Relaxed surfaces of Bi2Te3 (C2/m)

Miller indices refer to the conventional cell with roughly a = 15.5 Å, b = 4.3 Å, c = 9.7 Å, beta = 94.0°. A slab's termination, or an adsorbate's site, needn't be the most stable one. Unless it was free, the lattice is the bulk crystal's, which may come from another functional.

A (001) slab with N added as an adsorbate (Bi8NTe12, net moment 1 μB), relaxed in RPBE with the first 12 atoms held:
21
Lattice="2.1611 7.8714 0 -8.6443 0 0 0 0 21.942" pbc="T T F"
Te -4.322 7.52 5.691
Te 0 7.52 5.691
Te -4.322 3.518 5.898
Te 0 3.518 5.898
Bi -4.322 0.921 7.321
Bi 0 0.921 7.321
Bi -6.483 4.758 7.752
Bi -2.161 4.758 7.752
Te -6.483 2.465 9.623
Te -2.161 2.465 9.623
Te -4.322 6.195 9.819
Te 0 6.195 9.819
Bi -4.283 3.858 11.695
Bi 0.159 3.771 11.839
Bi 1.982 7.81 11.98
Bi -2.134 7.431 12.095
N -7.76 1.695 13.006
Te -6.379 5.253 13.552
Te -2.158 4.95 13.661
Te -2.303 0.971 13.755
Te -5.956 1.501 13.86

A (001) slab with C added as an adsorbate (Bi8CTe12, net moment 0.7 μB), relaxed in RPBE with the first 12 atoms held:
21
Lattice="2.1611 7.8714 0 -8.6443 0 0 0 0 21.942" pbc="T T F"
Te -4.322 7.52 5.691
Te 0 7.52 5.691
Te -4.322 3.518 5.898
Te 0 3.518 5.898
Bi -4.322 0.921 7.321
Bi 0 0.921 7.321
Bi -6.483 4.758 7.752
Bi -2.161 4.758 7.752
Te -6.483 2.465 9.623
Te -2.161 2.465 9.623
Te -4.322 6.195 9.819
Te 0 6.195 9.819
Bi -4.225 3.843 11.69
Bi 0.213 3.684 11.928
Bi 2.047 7.711 11.938
Bi -2.026 7.372 12.006
C -7.632 1.607 12.925
Te -2.242 1.042 13.635
Te -6.331 5.214 13.579
Te -2.123 4.972 13.667
Te -5.899 1.467 13.971
